Relaxed structures: amorphous Sn50Al40Ge10 oxide

A learned potential made each cell by melting and quenching, and DFT then relaxed it at 0 K.

A cell of the glass, with its volume free (Al14Ge4O65Sn18), relaxed in r2SCAN+rVV10:
101
Lattice="10.5111 0 0 0 10.5111 0 0 0 10.5111" pbc="T T T"
O 1.661 4.875 0.15
Sn 7.321 4.092 0.376
Sn 10.067 5.503 0.377
O 6.134 5.728 0.383
Sn 0.167 2.027 0.499
O 3.981 10.436 0.534
O 1.429 0.506 0.813
O 8.556 7.162 0.802
Al 2.693 3.649 1.045
Ge 0.67 9.408 1.138
O 6.395 0.959 1.385
O 8.886 4.368 1.654
O 0.623 6.662 1.717
Sn 5.528 9.467 1.731
O 3.593 5.1 1.819
O 9.298 1.68 1.908
O 1.174 3.103 1.942
O 6.072 3.584 1.892
Sn 2.737 6.999 1.906
O 9.641 9.513 1.916
Al 2.935 0.366 1.998
O 2.145 8.959 2.028
O 3.472 2.276 2.064
Sn 5.525 5.691 2.272
O 4.661 7.622 2.299
Al 8.406 7.898 2.391
Al 5.227 2.053 2.642
O 7.337 9.341 2.628
Al 8.594 0.231 2.811
O 4.515 0.176 2.977
O 7.286 6.528 3.03
O 1.673 0.633 3.307
Sn 9.114 3.276 3.402
Al 0.341 6.528 3.472
Al 1.895 2.442 3.601
O 9.561 7.672 3.737
O 7.762 1.666 3.794
O 2.092 6.691 3.838
O 10.267 4.982 3.982
O 5.312 5.337 4.173
O 4.979 2.809 4.258
O 0.195 2.545 4.512
O 2.376 3.993 4.467
O 9.207 10.338 4.516
O 7.944 4.156 4.84
Al 4.051 4.366 4.934
Sn 7.038 6.051 5.008
O 1.065 8.629 5.111
O 2.921 1.596 5.168
O 6.162 7.854 5.239
Sn 1.945 10.426 5.169
O 5.826 0.173 5.424
Sn 9.563 8.685 5.577
Sn 7.917 0.945 5.72
Sn 0.663 4.206 5.663
O 3.545 9.052 5.658
Sn 2.424 7.248 5.829
Sn 4.756 1.816 6.022
O 3.882 5.952 6.028
O 8.611 6.91 5.982
Ge 5.305 9.101 5.97
O 0.936 6.021 6.431
O 6.64 2.276 6.624
O 4.201 3.672 6.63
Al 7.803 3.683 6.601
O 0.767 0.25 6.706
O 8.075 9.741 6.735
O 9.046 2.221 6.835
O 6.576 5.054 6.823
O 9.375 4.495 7.22
O 1.247 3.297 7.431
Al 4.86 5.381 7.443
O 10.255 8.334 7.463
O 3.527 1.511 7.705
Sn 9.275 6.455 7.818
O 5.555 9.31 7.758
O 2.627 7.597 7.873
Al 2.937 3.164 8.029
Al 10.167 2.738 8.158
Al 7.334 9.29 8.261
Sn 0.794 9.839 8.439
O 5.295 6.715 8.512
O 3.514 4.766 8.595
O 7.863 7.682 8.623
O 2.881 9.9 8.887
O 0.053 1.169 9.106
Sn 2.147 6.074 9.126
Sn 4.277 8.299 9.115
O 5.39 1.308 9.244
O 0.19 6.312 9.175
Ge 3.689 0.921 9.49
O 7.807 10.346 9.545
O 8.259 5.399 9.6
O 7.676 2.562 9.773
O 10.136 3.535 9.833
O 2.833 2.514 9.915
Al 7.177 6.985 10.104
O 0.446 8.775 10.059
Ge 6.827 1.091 10.174
O 3.076 7.298 10.433
O 5.934 8.477 10.45

A cell of the glass, with its volume free (Al14Ge3O63Sn18), relaxed in r2SCAN+rVV10:
98
Lattice="10.5687 0 0 0 10.5687 0 0 0 10.5687" pbc="T T T"
O 9.51 1.593 0.066
Sn 1.852 9.65 0.221
Ge 7.855 2.436 0.421
O 4.821 6.617 0.583
Sn 5.672 4.752 0.71
O 1.703 0.869 0.952
O 7.451 5.616 1.047
Al 9.805 8.008 1.009
O 0.867 3.48 1.059
O 2.106 6.055 1.051
Al 5.037 8.334 1.111
O 6.228 2.772 1.176
O 6.08 9.769 1.172
O 3.333 8.76 1.39
O 0.816 8.517 1.632
O 8.701 3.38 1.657
O 3.828 2.974 1.91
Sn 2.489 4.344 2.03
Al 10.295 3.45 2.439
O 8.819 7.711 2.404
Sn 2.339 7.516 2.631
O 5.671 4.79 2.703
O 7.916 0.387 2.77
Ge 6.525 9.863 2.916
Sn 7.711 4.821 2.997
Sn 5.314 2.539 3.148
O 5.53 8.268 3.068
O 3.386 5.817 3.232
O 9.645 4.956 3.267
O 5.242 0.533 3.52
O 10.003 2.147 3.646
O 1.245 4.005 3.555
O 7.22 2.938 3.808
O 2.475 1.256 3.982
Al 8.357 1.548 3.992
O 0.961 6.991 4.062
Al 4.873 5.438 4.21
Sn 9.22 8.257 4.219
O 2.815 8.767 4.168
O 7.385 8.998 4.465
Al 0.176 5.466 4.592
O 6.839 5.835 4.602
O 4.63 3.719 4.739
Sn 1.082 2.335 4.875
Al 5.921 7.983 5.024
Sn 3.603 10.53 4.964
O 0.011 9.343 5.068
O 9.402 6.557 5.314
O 4.58 6.749 5.393
Al 1.519 8.381 5.352
O 8.001 1.026 5.639
O 5.184 9.48 5.779
O 0.357 4.234 5.857
O 4.682 1.412 6.045
O 10.445 1.46 6.234
Al 4.016 3.124 6.326
O 2.169 9.86 6.338
O 2.34 2.424 6.459
Sn 7.941 5.814 6.485
O 1.795 7.16 6.632
O 6.85 7.577 6.612
Sn 6.354 0.487 6.661
O 8.077 3.786 6.669
O 3.122 4.717 6.69
Al 3.401 6.42 6.678
Al 8.922 2.081 7.131
Sn 0.435 10.364 7.239
Sn 1.388 3.899 7.578
O 10.169 8.625 7.647
O 4.998 3.285 7.85
O 7.208 1.887 7.866
Al 6.771 3.59 7.997
O 9.399 5.895 7.991
O 9.197 0.44 8.085
O 6.754 5.431 8.176
O 4.224 6.841 8.198
O 6.402 9.931 8.303
O 10.383 2.927 8.449
Sn 5.949 7.935 8.417
Sn 0.422 7.111 8.486
O 1.608 5.515 8.838
O 1.176 0.199 9.086
O 2.378 2.886 9.096
Al 4.099 2.743 9.302
O 1.962 8.019 9.573
O 7.55 3.726 9.724
Sn 8.265 5.838 9.702
O 7.366 7.597 9.715
Ge 8.878 0.133 9.762
O 4.601 1.22 9.83
Sn 3.181 6.365 9.899
O 4.841 8.873 9.888
Al 5.702 10.492 10.017
Sn 0.878 2.041 10.105
O 4.132 4.386 10.131
O 7.313 0.803 10.301
O 9.978 6.691 10.396
O 9.604 9.383 10.527

A cell of the glass, with its volume free (Al14Ge4O63Sn17), relaxed in r2SCAN+rVV10:
98
Lattice="10.5565 0 0 0 10.5565 0 0 0 10.5565" pbc="T T T"
Al 3.301 4.15 0.085
O 3.165 5.956 0.064
O 0.035 6.731 0.061
O 9.585 2.752 0.371
O 9.415 10.422 0.435
Al 6.506 7.281 0.526
O 7.703 5.811 0.608
O 1.481 4.247 0.73
Sn 2.746 1.025 0.767
Al 7.714 9.752 0.833
O 5.879 8.913 0.892
Al 9.123 6.813 1.034
Al 10.208 1.3 1.126
O 2.956 9.677 1.222
O 6.836 2.622 1.337
O 3.508 2.802 1.349
Sn 1.509 6.185 1.384
Sn 6.55 4.579 1.761
O 8.203 8.144 1.853
O 5.72 6.434 1.998
O 1.214 1.284 2.082
O 10.095 5.952 2.294
O 7.353 0.206 2.38
O 1.709 7.816 2.552
O 9.494 1.63 2.816
Ge 7.767 2.002 2.766
O 2.779 5.255 2.826
Al 3.525 3.561 2.901
Ge 3.35 9.46 2.936
O 4.487 0.243 3.073
O 8.002 3.96 3.101
O 5.112 4.219 3.164
Sn 4.52 6.245 3.612
Al 8.122 8.418 3.626
Al 6.081 0.054 3.788
Sn 0.706 1.858 3.856
O 4.001 8.131 3.927
Sn 9.412 5.162 3.982
O 9.658 9.133 3.982
O 6.654 1.808 4.118
O 2.48 2.924 4.114
O 2.05 10.046 4.055
O 6.561 8.952 4.227
O 8.247 6.763 4.313
Sn 0.766 8.221 4.281
O 0.094 3.681 4.437
O 0.544 6.226 4.822
Sn 1.793 4.674 5.114
O 5.924 6.105 5.114
O 3.476 5.644 5.334
O 0.571 1.018 5.572
O 5.696 0.209 5.66
Al 2.147 10.474 5.862
O 4.902 3.6 6.031
O 8.801 5.041 5.995
Ge 7.521 6.327 5.982
Sn 6.22 2.062 6.137
O 1.166 8.843 6.109
Sn 5.4 8.841 6.308
O 2.852 1.522 6.505
Al 4.91 5.503 6.505
O 8.066 2.42 6.556
O 7.339 8 6.551
O 3.52 9.56 6.637
O 1.703 3.695 6.849
Al 1.091 1.892 7.034
O 4.56 7.172 7.177
O 6.699 5.396 7.361
Sn 3.626 3.027 7.548
Sn 8.766 3.852 7.691
O 1.327 0.224 7.836
Sn 2.17 8.653 7.862
O 9.159 7.143 8.004
O 8.786 10.065 7.965
O 5.393 2.072 8.075
O 10.285 2.348 8.13
O 4.322 4.926 8.199
Ge 8.007 8.504 8.244
O 6.176 9.289 8.167
O 1.953 6.669 8.257
O 10.216 4.9 8.701
Al 0.139 6.777 8.824
Al 6.052 5.039 9.031
Al 3.813 6.682 9.003
O 0.596 8.625 9.103
Sn 10.329 10.429 9.103
O 7.344 3.714 9.16
O 2.604 3.124 9.317
O 3.587 8.514 9.328
O 5.589 6.62 9.688
Sn 0.484 3.382 9.785
Sn 5.139 9.699 9.807
Sn 6.186 2.175 9.974
O 4.327 0.955 10.113
O 7.867 8.262 10.055
O 6.886 0.359 10.158
O 0.998 1.161 10.27
O 5.227 4.047 10.464

A cell of the glass, with its volume free (Al14Ge3O63Sn18), relaxed in r2SCAN+rVV10:
98
Lattice="10.3828 0 0 0 10.3828 0 0 0 10.3828" pbc="T T T"
Sn 8.691 3.82 0.211
O 2.236 10.3 0.291
Sn 1.867 4.463 0.489
Sn 5.641 5.071 0.527
Sn 2.225 8.233 0.452
O 1.306 6.442 0.581
O 2.455 2.505 0.68
O 7.641 0.768 0.889
O 5.69 7.034 0.985
Sn 5.706 0.547 1.139
O 8.342 8.293 1.237
Ge 9.026 10.018 1.19
Sn 9.752 6.693 1.297
O 10.377 4.292 1.403
O 10.244 1.111 1.506
O 0.453 8.565 1.675
O 7.834 3.337 1.993
Sn 1.893 1.118 2.074
O 3.227 7.942 2.242
O 3.965 0.722 2.271
O 5.234 4.567 2.402
O 2.436 4.846 2.446
O 8.072 6.068 2.46
O 5.716 9.397 2.491
Sn 6.876 7.743 2.57
Sn 9.079 1.945 3.027
O 8.802 10.138 2.974
Al 3.963 9.479 3.091
O 0.15 6.262 3.204
Al 6.422 3.481 3.275
Al 0.858 4.375 3.306
Sn 3.873 5.953 3.335
O 1.261 2.5 3.36
O 2.106 9.924 3.448
Sn 1.173 8.123 3.533
O 7.136 1.765 3.61
O 9.595 3.766 3.881
O 5.414 7.078 3.901
Al 8.66 5.289 3.97
O 5.17 2.615 4.336
O 7.658 8.253 4.417
O 7.077 4.605 4.487
O 2.444 6.97 4.529
Al 8.8 9.855 4.694
O 9.801 1.139 4.783
O 4.382 9.381 4.82
O 3.777 4.927 5.05
O 10.209 8.655 5.018
O 1.343 4.289 5.091
Al 0.744 2.411 5.175
Ge 6.445 1.479 5.262
O 9.06 5.992 5.497
Sn 6.015 8.238 5.641
O 7.281 10.319 5.601
O 2.437 1.615 5.673
Sn 3.896 3.056 5.79
Al 2.229 5.678 5.803
O 7.443 2.67 6.177
Ge 9.896 7.297 6.168
Al 6.945 4.613 6.265
Sn 3.522 10.319 6.389
O 5.068 1.331 6.451
O 6.548 6.506 6.572
O 0.017 2.734 6.81
O 1.019 6.691 6.816
O 5.368 4.024 6.96
O 1.968 9.255 7.026
O 3.333 6.48 7.099
O 5.159 9.12 7.28
O 9.509 0.115 7.431
O 2.796 3.754 7.398
O 8.954 7.944 7.504
Sn 8.621 2.003 7.608
O 8.077 4.633 7.645
Al 2.26 7.668 7.902
Al 1.158 3.18 8.055
Sn 4.218 5.089 8.146
O 3.67 0.507 8.312
O 7.18 0.567 8.338
Sn 7.729 6.425 8.346
Al 8.266 9.495 8.488
Al 5.426 0.294 8.583
Sn 0.748 10.196 8.598
O 1.54 1.611 8.788
O 5.709 6.141 9.04
O 1.009 4.49 9.129
O 7.124 8.204 9.064
O 1.079 8.292 9.124
O 9.371 2.496 9.346
O 3.55 7.696 9.388
Al 5.401 7.889 9.692
Al 3.104 1.354 9.78
O 9.477 9.818 9.828
O 4.906 1.655 10.032
O 6.783 3.836 9.996
O 3.797 4.75 10.096
O 8.758 5.848 10.107
O 5.312 9.596 10.065

A cell of the glass, with its volume free (Al14Ge4O63Sn17), relaxed in r2SCAN+rVV10:
98
Lattice="10.3345 0 0 0 10.3345 0 0 0 10.3345" pbc="T T T"
O 7.348 9.675 0.136
O 3.71 5.961 0.327
O 5.474 0.962 0.404
O 0.88 5.924 0.394
Sn 7.215 7.674 0.414
O 5.641 3.512 0.509
O 0.508 1.051 0.613
O 5.204 8.179 0.605
Al 7.141 4.242 0.963
O 6.447 5.889 1.093
O 2.861 8.413 1.145
Sn 4.071 2.375 1.264
O 2.264 3.354 1.349
O 0.203 8.859 1.314
O 7.884 1.819 1.397
Ge 6.811 0.361 1.533
O 8.732 7.045 1.575
O 10.015 3.133 1.672
Ge 4.776 5.912 1.748
Sn 1.196 7.162 1.906
O 2.632 0.96 2.138
Al 1.123 2.12 2.085
Al 4.421 8.756 2.197
O 7.933 4.314 2.535
O 4.493 4.494 2.634
O 5.535 10.127 2.711
O 7.894 9.722 2.77
Al 8.764 2.624 2.903
Ge 8.724 5.875 2.888
O 5.144 7.218 2.966
O 0.124 5.687 3.125
O 10.193 1.224 3.325
O 4.508 2.256 3.32
O 2.559 6.4 3.294
Sn 9.805 9.607 3.327
O 1.484 2.984 3.724
O 3.473 9.127 3.715
O 7.285 1.951 3.808
O 0.854 8.302 3.756
Sn 3.363 0.787 4.048
O 8.151 6.836 4.209
Al 4.793 3.805 4.283
Sn 1.571 4.875 4.354
Sn 6.932 0.121 4.574
O 9.274 3.297 4.579
O 6.301 4.806 4.621
Sn 6.248 6.787 4.749
Sn 2.552 7.807 4.881
Al 0.433 2.202 4.987
O 3.363 4.413 5.164
O 8.926 9.932 5.17
O 1.728 0.849 5.271
O 6.31 8.727 5.326
O 4.779 0.4 5.483
Sn 7.431 3.174 5.538
O 5.448 2.884 5.711
O 1.503 6.434 5.843
O 4.431 7.043 5.808
O 1.108 3.774 6.15
O 7.248 1.203 6.335
O 2.8 9.068 6.543
O 10.116 1.835 6.67
O 6.872 6.625 6.785
Sn 4.841 8.895 6.794
Al 5.089 1.61 6.878
Al 2.885 3.97 6.856
O 3.277 2.166 7.071
O 9.793 7.949 7.133
Sn 8.948 0.252 7.209
O 8.266 3.796 7.235
Sn 2.049 0.561 7.352
Al 10.114 3.614 7.394
O 4.447 4.567 7.538
Al 8.127 7.704 7.544
Al 5.353 6.076 7.61
Sn 0.881 6.76 7.811
O 7.528 9.307 7.823
O 5.192 0.084 7.966
O 9.82 5.348 7.993
O 2.143 5.152 8.163
O 0.368 10.196 8.268
O 5.91 2.294 8.358
O 4.679 7.533 8.39
Al 8.117 5.074 8.596
O 6.303 5.124 8.85
O 8.263 1.239 8.95
O 0.486 3.124 9.025
Ge 5.169 3.716 9.035
Al 6.494 0.627 9.12
O 8.049 6.893 9.131
O 1.959 7.896 9.136
O 2.813 0.215 9.196
O 3.558 3.162 9.618
Al 3.667 7.648 9.927
O 8.321 4.046 10.039
Sn 1.906 4.385 10.02
Sn 1.31 9.716 10.16
Sn 9.39 2.283 10.251

A cell of the glass, with its volume free (Al14Ge3O63Sn18), relaxed in r2SCAN+rVV10:
98
Lattice="10.6912 0 0 0 10.6912 0 0 0 10.6912" pbc="T T T"
O 0.198 2.15 0.214
O 4.316 5.747 0.183
Sn 2.808 7.097 0.314
O 7.851 1.66 0.408
O 8.964 7.378 0.425
O 1.315 8.616 0.536
Ge 7.861 8.803 0.511
Sn 9.006 3.288 0.642
O 2.387 3.575 0.67
O 6.404 8 0.95
O 10.218 4.886 1.123
O 6.026 0.186 1.267
O 3.763 8.584 1.25
O 3.097 1.098 1.381
Al 1.27 4.757 1.405
Al 1.525 2.088 1.546
O 5.161 3.331 1.596
O 7.76 4.67 1.593
O 8.535 9.807 1.851
Sn 2.364 9.916 1.877
Al 7.882 0.875 2.035
Al 9.126 5.889 2.115
Al 6.118 4.716 2.247
O 2.052 6.206 2.151
O 9.231 2.111 2.364
O 0.96 0.531 2.542
Sn 4.892 1.368 2.5
O 10.286 7.401 2.647
Sn 5.3 8.297 2.551
O 1.041 3.373 2.691
O 5.263 6.207 2.69
O 7.895 6.709 3.136
O 6.799 1.628 3.233
O 4.228 10.139 3.243
Al 1.206 7.266 3.264
Sn 8.805 8.436 3.537
O 1.814 8.929 3.618
O 9.731 5.022 3.727
O 6.828 9.104 3.751
Sn 10.089 3.035 3.918
O 6.256 4.436 4.042
O 4.26 7.781 4.232
O 4.582 2.179 4.348
O 9.328 10.09 4.414
Al 5.153 6.12 4.499
Sn 0.591 10.635 4.58
Al 6.59 2.713 4.729
Sn 8.058 5.339 4.869
O 1.186 6.756 4.94
Al 3.54 9.347 4.863
O 8.338 3.287 4.971
O 2.565 0.229 5.183
O 0.092 1.73 5.173
Al 3.316 1.838 5.544
O 6.563 6.666 5.463
O 9.132 7.256 5.515
Sn 6.815 9.937 5.518
O 3.926 5.457 5.58
O 6.774 1.139 5.75
O 2.3 3.189 5.902
Ge 2.641 6.506 5.929
O 4.918 9.654 6.084
O 0.491 9.423 6.288
O 2.965 8.187 6.389
O 6.206 3.426 6.543
Sn 0.04 7.448 6.737
O 8.158 5.263 6.979
O 7.691 9.159 7.032
O 4.193 1.559 7.087
Al 5.897 1.801 7.099
O 1.513 5.908 7.207
Sn 7.572 7.206 7.218
Sn 2.051 3.928 7.657
Sn 4.292 8.827 7.895
Al 1.053 9.938 7.913
O 5.766 7.232 8.125
O 0.224 3.425 8.202
Sn 7.387 3.859 8.207
O 9.373 7.155 8.295
O 2.74 10.202 8.27
O 7.018 1.805 8.435
O 0.87 8.285 8.492
O 0.032 0.446 8.613
Al 3.687 0.966 8.698
O 3.593 4.616 8.673
O 5.118 10.395 8.846
O 2.312 2.113 8.925
Al 4.8 6.014 9.095
O 3.583 7.433 9.146
Ge 0.532 1.994 9.166
O 5.988 4.668 9.37
O 8.817 3.928 9.507
O 7.765 9.762 9.785
O 4.731 1.896 9.867
Sn 6.492 0.646 10.011
Sn 10.596 7.417 9.997
O 1.249 5.983 10.349
Sn 4.205 3.711 10.502
